Relaxed structures from a DFT study of interstitial H in amorphous In-Ga-Zn oxide (In:Ga:Zn = 4:1:1)

They can include metastable forms and reference structures, such as a clean host or a free molecule. Learned potentials proposed many of the starting structures, and made any amorphous part.

A periodic cell (Ga12HIn48O102Zn12, charge +1), relaxed in HSE06:
175
Lattice="13.1745 0 0 0 13.1745 0 0 0 13.1745" pbc="T T T"
O 7.107 9.424 0.123
In 10.299 3.796 0.193
In 7.833 0.28 0.279
In 5.69 11.015 0.323
Zn 3.632 8.712 0.437
Ga 2.894 0.223 0.549
Ga 11.032 7.145 0.485
O 1.502 3.375 0.6
O 7.619 6.333 0.612
O 1.206 12.732 0.612
O 4.878 7.177 0.807
Ga 6.623 7.861 0.849
O 12.792 7.133 0.87
Zn 13.033 2.552 1.049
Ga 10.787 10.875 0.981
O 6.314 1.765 1.09
O 2.112 9.761 1.304
O 12.626 10.38 1.268
O 11.335 12.622 1.272
In 0.717 5.324 1.351
O 4.085 12.21 1.354
O 3.568 1.665 1.49
O 4.111 4.614 1.479
O 9.029 1.449 1.613
O 12.002 4.312 1.653
O 6.941 12.196 1.733
O 9.248 4.22 1.945
O 4.806 9.734 1.897
O 10.074 7.318 2.062
Zn 5.372 0.349 2.186
In 7.625 2.914 2.223
Ga 2.976 3.27 2.155
In 0.463 8.624 2.16
O 1.774 6.845 2.26
O 9.767 10.289 2.439
Ga 3.277 10.852 2.416
In 0.037 12.349 2.37
O 12.807 1.422 2.548
In 5.241 5.952 2.552
In 8.441 6.174 2.577
O 6.798 7.663 2.733
In 10.6 0.658 2.762
Zn 8.2 11.406 2.964
O 1.499 3.887 3.083
O 6.866 4.833 3.219
O 1.923 11.969 3.249
H 0.038 1.869 3.298
Ga 10.307 8.719 3.265
In 10.899 4.239 3.405
O 12.092 8.66 3.616
In 5.566 9.134 3.748
O 4.264 7.324 3.819
Ga 2.357 7.061 3.934
O 3.902 3.147 3.953
O 4.916 0.378 4.09
O 9.212 12.748 4.051
O 12.024 12.671 4.06
O 7.063 2.332 4.167
O 10.299 2.314 4.181
O 1.557 8.698 4.216
O 4.036 10.734 4.256
O 9.464 5.456 4.404
O 6.97 10.667 4.375
Ga 5.256 2.161 4.646
O 9.235 8.369 4.705
In 2.819 12.935 4.814
O 12.428 4.037 4.872
In 2.12 3.744 5.027
In 8.631 1.247 5.18
O 2.614 5.806 5.212
In 7.74 4.577 5.308
Zn 2.583 9.859 5.293
Zn 12.659 8.629 5.433
In 10.734 11.901 5.394
In 5.791 12.045 5.471
O 1.834 1.369 5.734
In 4.611 6.543 5.742
O 6.058 8.325 5.738
In 7.96 9.494 5.902
In 11.477 2.503 5.972
O 5.914 5.082 6.122
Zn 9.7 6.993 6.096
Zn 12.235 5.407 6.188
O 11.729 10.302 6.319
O 7.239 0.213 6.384
O 1.515 11.881 6.374
O 10.453 0.661 6.455
O 5.185 2.326 6.478
O 8.382 2.928 6.497
O 11.652 7.199 6.498
O 4.178 12.871 6.494
O 9.187 11.119 6.635
O 0.96 8.691 6.935
O 3.625 9.866 6.922
Ga 0.786 0.421 7.124
O 2.426 3.685 7.069
O 8.487 5.694 7.061
O 6.554 10.721 7.287
O 11.228 4.057 7.388
O 3.683 7.227 7.41
In 3.431 1.925 7.482
O 9.047 8.501 7.492
O 12.784 1.868 7.551
O 0.427 5.539 7.601
In 0.242 10.586 7.558
In 6.827 2.012 7.667
In 5.437 8.965 7.672
In 3.219 11.748 7.889
Zn 6.414 5.429 7.975
In 7.926 12.176 8.005
Ga 2.599 8.656 8.111
In 10.338 10.056 8.146
In 9.314 4.156 8.248
In 2.576 5.484 8.219
O 12.735 12.478 8.229
In 12.937 7.422 8.305
O 2.136 0.494 8.405
In 10.926 0.674 8.5
In 13.137 3.752 8.606
O 6.498 7.345 8.664
O 12.192 9.393 8.888
O 1.953 10.334 8.91
O 7.031 3.697 8.957
O 9.535 2.206 9.059
O 4.546 5.266 9.051
O 9.775 12.059 9.14
O 7.069 0.525 9.157
O 1.762 7.342 9.207
In 8.571 7.523 9.249
O 4.233 1.898 9.445
O 4.262 8.958 9.432
O 1.653 4.301 9.727
O 9.407 5.656 9.807
O 4.133 12.145 9.757
O 9.748 9.264 10.118
In 5.031 7.081 10.198
Zn 13.121 12.241 10.18
In 5.205 3.677 10.272
O 11.72 0.57 10.443
O 11.983 3.744 10.355
O 12.414 7.021 10.396
In 2.551 0.649 10.46
In 5.547 0.263 10.65
In 8.236 2.198 10.681
Zn 11.174 5.535 10.749
In 3.197 10.438 10.653
In 11.873 9.078 10.991
O 0.961 1.876 11.123
O 1.635 11.972 11.107
Ga 12.29 2.133 11.215
O 7.799 7.635 11.189
In 1.374 7.203 11.267
In 10.273 12.338 11.29
O 6.242 2.151 11.37
O 5.885 5.499 11.428
O 12.055 11.17 11.449
O 3.516 7.292 11.638
In 1.804 3.7 11.699
O 0.804 9.142 11.678
O 9.024 0.685 11.818
In 8.019 5.662 11.85
O 3.884 3.664 11.963
O 3.768 0.697 12.137
O 8.668 3.711 12.056
In 8.782 9.283 12.059
O 6.49 12.387 12.151
O 4.12 10.134 12.388
O 1.647 5.635 12.556
O 10.439 5.767 12.579
In 4.058 5.612 12.777
O 10.702 8.725 12.759
In 0.788 10.887 12.828
O 9.476 11.161 12.817
O 11.663 2.343 12.889
Zn 4.864 2.257 13.012

A periodic cell (Ga12HIn48O102Zn12, charge +1), relaxed in r2SCAN:
175
Lattice="13.1745 0 0 0 13.1745 0 0 0 13.1745" pbc="T T T"
O 7.02 9.416 0.027
In 7.739 0.379 0.156
In 10.249 3.746 0.244
Zn 3.606 8.6 0.193
In 5.726 11.046 0.301
Ga 2.914 0.179 0.486
O 7.804 6.555 0.549
Ga 10.951 7.158 0.491
O 1.26 12.615 0.556
O 12.755 7.24 0.733
O 1.396 3.435 0.798
O 4.87 7.134 0.843
Ga 10.653 10.649 0.789
Ga 6.586 7.89 0.872
O 6.22 1.794 1.129
O 12.593 10.379 1.145
In 0.553 5.424 1.217
O 8.947 1.686 1.33
Zn 12.963 2.55 1.32
O 2.131 9.669 1.278
O 11.064 12.463 1.266
O 4.047 12.188 1.411
O 3.492 1.617 1.483
O 3.837 4.678 1.558
O 7.003 12.271 1.717
O 11.977 4.307 1.752
O 4.947 9.709 1.885
O 9.212 4.316 1.99
In 13.007 12.381 2.01
Zn 5.384 0.33 2.206
In 7.543 3.034 2.192
Ga 2.87 3.184 2.195
O 10.205 7.234 2.173
In 0.413 8.641 2.154
O 9.633 10.186 2.299
Ga 3.381 10.649 2.257
O 1.578 6.753 2.385
In 10.396 0.832 2.476
O 12.54 1.218 2.643
In 5.09 5.922 2.62
In 8.426 6.256 2.595
O 6.816 7.691 2.736
Zn 8.303 11.484 2.965
O 6.8 4.902 3.176
Ga 10.286 8.752 3.261
O 1.465 3.209 3.467
In 10.802 4.279 3.521
O 12.067 8.879 3.581
In 5.68 9.161 3.743
O 1.095 12.257 3.667
O 4.232 7.474 3.798
O 4.129 3.271 3.856
O 10.315 2.289 4.009
Ga 2.33 7.123 3.968
O 9.541 12.762 4.033
O 4.94 0.411 4.094
O 3.633 10.948 4.076
O 7.19 2.405 4.177
O 1.498 8.734 4.188
O 6.971 10.782 4.336
H 0.489 12.455 4.428
In 13.07 2.074 4.522
O 9.396 5.536 4.479
Ga 5.387 2.186 4.615
O 9.193 8.356 4.659
In 2.874 12.893 4.787
O 12.377 4.016 4.879
In 2.53 3.775 5.155
O 2.759 5.828 5.155
In 8.884 1.415 5.254
In 7.708 4.652 5.349
Zn 2.383 9.969 5.348
Zn 12.681 8.644 5.38
O 12.61 0.246 5.504
In 10.89 12.132 5.631
In 5.916 12.166 5.567
O 1.851 1.401 5.689
In 4.693 6.71 5.742
O 6.106 8.416 5.713
In 8.016 9.558 5.882
O 5.878 5.128 6.135
Zn 9.771 7.014 6.072
O 11.837 10.364 6.223
O 7.303 0.374 6.279
Zn 12.242 5.233 6.302
O 1.665 11.683 6.293
O 5.208 2.38 6.435
O 11.737 7.16 6.363
O 4.219 12.944 6.519
O 8.427 3.071 6.56
O 9.279 11.077 6.572
O 9.977 0.468 6.857
O 1.008 8.691 6.878
O 3.715 9.854 6.852
Ga 0.591 0.51 7.077
O 2.686 3.672 7.177
O 8.489 5.814 7.158
O 6.644 10.857 7.244
O 3.721 7.238 7.427
O 9.099 8.508 7.438
In 3.494 1.798 7.483
O 0.643 5.514 7.5
In 6.853 2.101 7.635
In 0.264 10.581 7.572
In 5.518 9.102 7.709
O 12.832 2.021 7.804
In 3.216 11.726 7.837
In 8.231 12.408 7.865
O 11.361 4.725 7.996
Zn 6.318 5.424 8.017
Ga 2.613 8.637 8.024
In 9.383 4.252 8.25
In 12.945 7.328 8.216
In 10.347 10.037 8.171
O 12.717 12.47 8.227
O 2.075 0.44 8.321
In 2.675 5.5 8.277
In 11.094 1.022 8.49
O 6.476 7.368 8.532
In 13.146 3.873 8.768
O 12.209 9.328 8.838
O 2.01 10.272 8.882
O 6.993 3.723 9.012
O 7.167 0.62 9.112
In 8.539 7.415 9.106
O 9.659 2.402 9.179
O 4.606 5.346 9.176
O 1.781 7.369 9.17
O 9.802 11.892 9.19
O 4.236 1.859 9.471
O 4.422 9.009 9.512
O 4.134 12.159 9.705
O 1.694 4.43 9.857
O 9.295 5.643 9.98
O 9.78 9.028 10.116
Zn 13.064 12.232 10.147
In 5.179 3.684 10.33
In 5.269 7.198 10.341
In 2.528 0.619 10.409
O 12.423 6.954 10.361
In 5.574 0.284 10.537
O 11.719 0.577 10.483
In 3.253 10.434 10.611
In 8.22 2.282 10.658
O 12.184 3.765 10.708
Zn 11.161 5.481 10.734
O 7.502 7.658 11.018
In 11.848 8.994 10.958
O 1.61 11.935 11.028
In 1.37 7.121 11.178
In 10.224 12.324 11.217
O 0.991 1.786 11.302
O 6.228 2.132 11.41
Ga 12.305 2.058 11.402
O 12.035 11.112 11.425
O 5.866 5.454 11.566
O 0.783 9.054 11.627
O 9.008 0.713 11.741
O 3.536 7.36 11.695
In 1.722 3.663 11.788
In 8.03 5.689 11.839
In 8.656 9.235 11.924
O 3.821 3.615 12.019
O 3.775 0.647 12.102
O 6.448 12.403 12.094
O 8.582 3.705 12.162
O 4.029 10.243 12.455
O 1.671 5.637 12.574
O 10.445 5.748 12.599
In 0.788 10.806 12.694
O 9.344 11.122 12.669
In 4.01 5.583 12.797
O 10.596 8.797 12.836
Zn 4.823 2.212 12.998
O 11.639 2.216 13.089

A periodic cell (Ga12HIn48O102Zn12, charge +1), relaxed in HSE06:
175
Lattice="13.1745 0 0 0 13.1745 0 0 0 13.1745" pbc="T T T"
O 7.04 9.403 0.031
In 7.731 0.356 0.166
In 10.266 3.794 0.219
Zn 3.607 8.599 0.201
In 5.739 11.026 0.302
Ga 2.927 0.171 0.479
O 7.794 6.511 0.524
Ga 10.961 7.176 0.494
O 1.275 12.602 0.558
O 1.389 3.465 0.802
O 4.889 7.128 0.839
O 12.755 7.253 0.763
Ga 10.669 10.668 0.806
Ga 6.608 7.866 0.853
O 6.224 1.778 1.13
O 12.609 10.4 1.149
In 0.556 5.445 1.206
Zn 12.944 2.586 1.324
O 2.152 9.66 1.294
O 11.086 12.471 1.304
O 8.926 1.612 1.358
O 4.058 12.18 1.397
O 3.479 1.626 1.454
O 3.846 4.685 1.552
O 7.01 12.24 1.714
O 11.98 4.343 1.762
O 4.969 9.717 1.914
O 9.219 4.27 1.964
In 13.025 12.411 2.01
O 10.16 7.256 2.146
Zn 5.402 0.301 2.212
In 7.565 2.982 2.212
Ga 2.873 3.188 2.179
In 0.427 8.651 2.158
O 9.656 10.195 2.311
Ga 3.397 10.649 2.262
O 1.598 6.761 2.36
In 10.395 0.822 2.508
In 5.121 5.902 2.603
In 8.435 6.199 2.551
O 12.531 1.249 2.653
O 6.853 7.663 2.712
Zn 8.312 11.48 2.985
O 6.814 4.874 3.157
Ga 10.282 8.744 3.261
O 1.504 3.205 3.485
In 10.801 4.246 3.52
O 12.069 8.832 3.568
In 5.742 9.119 3.728
O 1.07 12.32 3.683
O 4.156 3.258 3.844
O 4.274 7.445 3.784
Ga 2.361 7.126 3.934
O 10.235 2.294 3.994
O 4.941 0.392 4.101
O 3.585 10.975 4.071
O 9.557 12.756 4.067
O 7.182 2.361 4.174
O 1.514 8.718 4.191
O 9.394 5.521 4.436
O 6.969 10.772 4.354
H 0.464 12.516 4.439
In 13.134 2.07 4.521
Ga 5.39 2.161 4.62
O 9.215 8.389 4.689
In 2.869 12.883 4.807
O 12.361 3.974 4.877
In 2.593 3.795 5.138
O 2.772 5.839 5.13
In 8.87 1.409 5.273
In 7.725 4.676 5.358
Zn 12.667 8.65 5.381
Zn 2.385 9.966 5.353
O 12.602 0.274 5.52
In 5.917 12.162 5.58
O 1.856 1.387 5.703
In 4.686 6.723 5.745
O 6.104 8.421 5.715
In 10.896 12.145 5.666
In 8.023 9.574 5.903
O 5.89 5.156 6.115
Zn 9.779 7.034 6.082
O 11.855 10.383 6.21
O 7.306 0.358 6.293
Zn 12.25 5.216 6.297
O 1.661 11.675 6.309
O 5.203 2.347 6.441
O 11.747 7.151 6.376
O 4.217 12.916 6.519
O 8.399 3.074 6.554
O 9.29 11.08 6.603
O 9.975 0.473 6.885
O 1.005 8.698 6.9
O 3.714 9.848 6.87
Ga 0.586 0.507 7.09
O 2.718 3.686 7.147
O 8.514 5.815 7.127
O 6.65 10.843 7.248
O 3.7 7.224 7.423
In 3.482 1.806 7.488
O 0.629 5.515 7.524
O 9.083 8.519 7.465
In 6.849 2.101 7.639
In 0.26 10.581 7.577
In 5.518 9.103 7.709
O 12.847 2.016 7.84
In 3.205 11.723 7.841
In 8.226 12.408 7.88
O 11.347 4.657 7.958
Zn 6.278 5.417 8.013
Ga 2.616 8.637 8.036
In 9.368 4.264 8.242
In 12.955 7.343 8.211
In 10.33 10.038 8.2
O 12.719 12.465 8.227
O 2.081 0.442 8.325
In 2.656 5.49 8.283
In 11.087 1.089 8.487
O 6.466 7.363 8.538
In 13.131 3.878 8.774
O 12.193 9.341 8.832
O 2.022 10.271 8.899
O 6.952 3.731 8.993
O 7.142 0.616 9.102
In 8.521 7.431 9.121
O 9.605 2.41 9.164
O 4.577 5.348 9.185
O 1.784 7.362 9.181
O 9.747 11.851 9.222
O 4.214 1.864 9.474
O 4.429 9.006 9.511
O 4.142 12.166 9.697
O 1.696 4.371 9.835
O 9.282 5.659 9.958
O 9.781 9.02 10.131
Zn 13.052 12.251 10.142
In 5.161 3.683 10.32
O 12.421 6.971 10.336
In 5.244 7.191 10.329
In 2.519 0.63 10.407
In 5.57 0.29 10.54
O 11.691 0.6 10.471
In 3.286 10.458 10.608
In 8.215 2.276 10.674
O 12.152 3.766 10.681
Zn 11.155 5.504 10.724
In 11.841 9.003 10.95
O 7.509 7.665 11.025
O 1.61 11.943 11.025
In 1.365 7.149 11.182
In 10.211 12.329 11.209
O 0.985 1.799 11.309
O 6.221 2.144 11.39
Ga 12.301 2.074 11.395
O 12.028 11.128 11.415
O 5.853 5.466 11.544
O 8.976 0.694 11.738
O 3.528 7.351 11.704
O 0.741 9.052 11.653
In 1.733 3.668 11.784
In 8.003 5.684 11.808
In 8.676 9.235 11.935
O 3.824 3.632 12.02
O 3.764 0.65 12.088
O 8.614 3.725 12.125
O 6.421 12.412 12.108
O 4.061 10.223 12.441
O 1.641 5.639 12.542
O 10.476 5.768 12.595
In 0.756 10.824 12.675
O 9.373 11.12 12.671
In 4.012 5.588 12.795
O 10.61 8.802 12.828
Zn 4.824 2.207 12.998
O 11.634 2.263 13.075

A periodic cell (Ga12HIn48O102Zn12, charge -1), relaxed in r2SCAN:
175
Lattice="13.1745 0 0 0 13.1745 0 0 0 13.1745" pbc="T T T"
O 6.967 9.454 0.039
In 7.735 0.371 0.203
In 10.259 3.72 0.296
Zn 3.603 8.683 0.309
In 5.636 11.071 0.328
O 1.185 12.71 0.449
Ga 2.878 0.199 0.475
Ga 10.916 7.144 0.527
O 7.793 6.619 0.581
O 1.372 3.42 0.704
O 12.719 7.19 0.766
Ga 10.691 10.681 0.849
O 4.849 7.137 0.853
Ga 6.545 7.934 0.909
O 6.235 1.818 1.113
In 0.551 5.374 1.216
O 12.604 10.348 1.151
O 2.083 9.704 1.266
O 3.506 1.657 1.432
O 8.968 1.684 1.421
Zn 13.016 2.495 1.351
O 4.049 12.232 1.385
O 11.175 12.433 1.402
O 3.806 4.661 1.538
O 11.967 4.238 1.739
O 6.988 12.288 1.748
O 4.775 9.741 1.855
O 9.198 4.352 2.031
In 0.415 8.623 2.138
In 0.002 12.293 2.117
Zn 5.344 0.378 2.195
In 7.521 3.073 2.188
Ga 2.87 3.176 2.247
O 10.168 7.216 2.213
O 9.648 10.201 2.344
O 1.575 6.735 2.367
Ga 3.207 10.824 2.377
In 10.494 0.868 2.493
In 5 5.933 2.616
In 8.333 6.311 2.644
O 12.64 1.113 2.672
O 6.762 7.785 2.766
Zn 8.301 11.5 2.977
O 6.712 4.917 3.114
O 1.788 11.971 3.158
O 1.356 3.188 3.32
Ga 10.288 8.744 3.288
In 10.794 4.477 3.52
O 12.074 8.863 3.589
O 4.183 7.461 3.81
In 5.531 9.251 3.754
O 3.975 3.277 3.931
Ga 2.285 7.113 3.972
O 9.557 12.864 4.041
O 4.917 0.454 4.074
O 10.566 2.408 4.098
O 7.163 2.487 4.202
O 1.514 8.753 4.166
O 3.938 10.81 4.198
O 6.996 10.78 4.322
H 11.932 5.534 4.411
In 12.934 2.011 4.547
O 9.198 5.568 4.509
Ga 5.302 2.233 4.62
O 9.207 8.357 4.692
In 2.777 12.866 4.785
In 8.914 1.455 5.247
In 2.143 3.794 5.206
O 2.683 5.817 5.156
Zn 2.458 9.942 5.32
In 7.607 4.593 5.355
Zn 12.626 8.622 5.407
In 5.864 12.168 5.489
O 12.576 0.213 5.563
O 0.038 3.672 5.641
O 1.842 1.347 5.726
In 4.628 6.679 5.74
O 6.064 8.402 5.71
In 10.885 12.132 5.65
In 7.972 9.545 5.864
Zn 9.713 6.982 6.106
O 7.295 0.361 6.231
O 5.827 5.123 6.171
Zn 12.285 5.273 6.195
O 11.792 10.338 6.241
O 1.678 11.586 6.225
O 5.222 2.363 6.446
O 11.672 7.193 6.439
O 4.19 12.933 6.485
O 8.422 3.057 6.572
O 9.259 11.068 6.555
O 9.946 0.475 6.86
O 0.968 8.656 6.879
O 3.701 9.807 6.888
Ga 0.541 0.53 7.109
O 2.728 3.692 7.189
O 8.431 5.804 7.229
O 6.613 10.85 7.219
In 3.463 1.796 7.433
O 3.696 7.213 7.445
O 9.048 8.518 7.466
In 0.259 10.566 7.542
In 6.849 2.063 7.642
O 0.614 5.584 7.551
In 5.514 9.077 7.711
O 11.321 4.655 7.832
In 3.208 11.71 7.808
In 8.176 12.38 7.827
O 12.799 1.914 8.01
Zn 6.321 5.432 8.038
Ga 2.576 8.616 8.006
In 10.331 10.038 8.164
O 12.701 12.414 8.238
O 2.065 0.395 8.299
In 9.374 4.24 8.263
In 2.65 5.487 8.301
In 12.907 7.347 8.259
In 11.019 0.954 8.547
O 6.469 7.364 8.576
In 13.096 3.865 8.674
O 12.188 9.346 8.863
O 1.995 10.259 8.864
O 6.972 3.698 9.018
O 7.14 0.578 9.11
In 8.532 7.409 9.14
O 9.609 2.386 9.208
O 4.591 5.362 9.207
O 1.772 7.39 9.205
O 9.782 11.928 9.179
O 4.216 1.845 9.445
O 4.463 9.018 9.537
O 4.131 12.147 9.68
O 1.629 4.411 9.834
O 9.301 5.631 10.011
O 9.748 9.073 10.146
Zn 13.036 12.204 10.155
In 5.153 3.674 10.31
In 2.501 0.608 10.38
O 12.386 6.96 10.395
In 5.258 7.203 10.373
In 5.545 0.274 10.548
O 11.682 0.546 10.529
In 3.247 10.425 10.581
In 8.194 2.294 10.7
O 12.121 3.745 10.657
Zn 11.16 5.468 10.789
In 11.816 9.002 10.985
O 1.596 11.914 10.996
O 7.519 7.656 11.059
In 1.374 7.156 11.207
In 10.194 12.309 11.234
O 0.971 1.78 11.259
O 6.201 2.132 11.406
Ga 12.295 2.055 11.394
O 12.003 11.108 11.451
O 5.871 5.453 11.588
O 3.536 7.391 11.72
O 0.728 9.057 11.653
O 8.986 0.714 11.782
In 1.703 3.663 11.754
In 8.027 5.692 11.892
O 3.807 3.633 11.991
In 8.64 9.245 11.983
O 3.748 0.653 12.078
O 6.426 12.413 12.123
O 8.558 3.694 12.236
O 3.967 10.276 12.436
O 1.662 5.65 12.565
O 10.41 5.731 12.637
In 0.816 10.816 12.707
O 9.36 11.139 12.741
In 3.982 5.597 12.79
O 10.57 8.778 12.867
Zn 4.793 2.227 12.991
O 11.649 2.193 13.101

A periodic cell (Ga12HIn48O102Zn12, charge -1), relaxed in HSE06:
175
Lattice="13.1745 0 0 0 13.1745 0 0 0 13.1745" pbc="T T T"
O 6.989 9.455 0.038
In 7.735 0.354 0.22
In 10.284 3.771 0.285
Zn 3.613 8.693 0.315
In 5.647 11.061 0.323
O 1.204 12.698 0.445
Ga 2.893 0.193 0.463
Ga 10.918 7.162 0.533
O 7.784 6.605 0.563
O 1.363 3.454 0.696
O 4.865 7.137 0.839
O 12.713 7.206 0.789
Ga 6.559 7.935 0.903
Ga 10.702 10.705 0.868
O 6.245 1.808 1.113
In 0.551 5.399 1.192
O 12.613 10.369 1.151
O 2.089 9.704 1.276
O 3.508 1.666 1.397
Zn 13.01 2.531 1.369
O 4.053 12.227 1.375
O 11.191 12.44 1.45
O 8.944 1.617 1.471
O 3.804 4.678 1.534
O 6.991 12.264 1.745
O 11.974 4.271 1.751
O 4.793 9.744 1.85
O 9.209 4.316 2.019
In 0.415 8.634 2.144
In 0.021 12.32 2.108
Zn 5.361 0.354 2.196
In 7.535 3.039 2.205
Ga 2.896 3.174 2.24
O 10.126 7.237 2.194
O 1.577 6.745 2.344
O 9.659 10.209 2.352
Ga 3.209 10.823 2.373
In 10.494 0.862 2.536
In 5.023 5.936 2.591
In 8.326 6.273 2.609
O 12.636 1.13 2.681
O 6.773 7.776 2.756
Zn 8.301 11.495 2.997
O 6.71 4.895 3.058
O 1.793 11.996 3.156
O 1.394 3.139 3.313
Ga 10.278 8.74 3.289
In 10.783 4.448 3.527
O 12.067 8.838 3.582
In 5.537 9.244 3.747
O 4.203 7.441 3.797
O 3.991 3.26 3.926
Ga 2.3 7.112 3.939
O 4.941 0.441 4.079
O 10.534 2.402 4.109
O 9.567 12.861 4.082
O 7.165 2.493 4.219
O 1.51 8.732 4.173
O 3.917 10.775 4.181
O 6.985 10.777 4.34
H 11.879 5.528 4.41
O 9.17 5.561 4.474
In 13.001 1.988 4.551
Ga 5.309 2.22 4.63
O 9.226 8.388 4.721
In 2.781 12.839 4.797
O 2.689 5.82 5.121
In 2.162 3.809 5.178
In 8.919 1.454 5.272
Zn 2.456 9.923 5.33
In 7.62 4.595 5.371
Zn 12.605 8.622 5.413
In 5.883 12.176 5.508
O 12.564 0.226 5.58
O 0.064 3.684 5.582
O 1.84 1.315 5.728
In 4.616 6.682 5.734
O 6.052 8.411 5.71
In 10.886 12.14 5.688
In 7.971 9.553 5.878
O 5.837 5.145 6.144
Zn 9.712 6.994 6.112
O 7.312 0.353 6.249
Zn 12.28 5.243 6.217
O 11.8 10.353 6.246
O 1.678 11.572 6.233
O 5.224 2.321 6.458
O 11.676 7.18 6.458
O 4.187 12.898 6.47
O 8.41 3.051 6.582
O 9.263 11.067 6.58
O 9.949 0.476 6.897
O 0.968 8.662 6.904
O 3.7 9.8 6.905
Ga 0.542 0.521 7.117
O 2.764 3.705 7.145
O 8.44 5.798 7.206
O 6.621 10.839 7.227
In 3.454 1.808 7.436
O 3.668 7.191 7.429
O 9.029 8.525 7.489
O 0.593 5.571 7.589
In 0.258 10.562 7.55
In 6.851 2.061 7.655
In 5.514 9.079 7.706
O 11.304 4.572 7.814
In 3.201 11.706 7.807
In 8.177 12.375 7.846
O 12.816 1.921 8.013
Zn 6.293 5.431 8.027
Ga 2.587 8.613 8.027
In 10.316 10.032 8.184
O 12.717 12.413 8.237
O 2.078 0.401 8.298
In 9.355 4.253 8.268
In 2.632 5.468 8.299
In 12.919 7.359 8.257
In 11.02 1.034 8.544
O 6.459 7.364 8.581
In 13.083 3.864 8.7
O 12.174 9.354 8.86
O 2.004 10.261 8.877
O 6.938 3.708 8.999
O 7.118 0.566 9.101
O 9.564 2.4 9.212
O 4.567 5.361 9.208
O 1.776 7.377 9.214
In 8.514 7.426 9.157
O 9.739 11.882 9.206
O 4.2 1.851 9.445
O 4.444 9.006 9.519
O 4.144 12.152 9.665
O 1.648 4.335 9.81
O 9.288 5.649 9.999
O 9.749 9.063 10.158
Zn 13.03 12.221 10.151
In 5.14 3.676 10.298
In 2.496 0.619 10.375
O 12.387 6.978 10.376
In 5.23 7.193 10.355
In 5.544 0.28 10.548
O 11.657 0.573 10.515
O 12.1 3.748 10.648
In 3.274 10.451 10.573
In 8.198 2.296 10.735
Zn 11.155 5.494 10.784
In 11.809 9.011 10.979
O 1.601 11.924 10.992
O 7.525 7.665 11.064
In 1.376 7.189 11.209
In 10.186 12.314 11.221
O 0.967 1.789 11.265
O 6.2 2.146 11.383
Ga 12.294 2.068 11.4
O 12.002 11.124 11.439
O 5.861 5.466 11.566
O 3.534 7.384 11.721
O 0.698 9.061 11.672
O 8.967 0.699 11.79
In 1.717 3.665 11.753
In 8.001 5.696 11.875
O 3.814 3.65 11.99
In 8.659 9.245 11.991
O 3.744 0.654 12.059
O 6.406 12.433 12.139
O 8.586 3.72 12.221
O 3.997 10.263 12.415
O 1.642 5.657 12.528
O 10.436 5.749 12.637
In 0.789 10.831 12.689
O 9.393 11.14 12.738
In 3.982 5.604 12.786
O 10.578 8.779 12.855
Zn 4.801 2.224 12.983
O 11.646 2.234 13.099
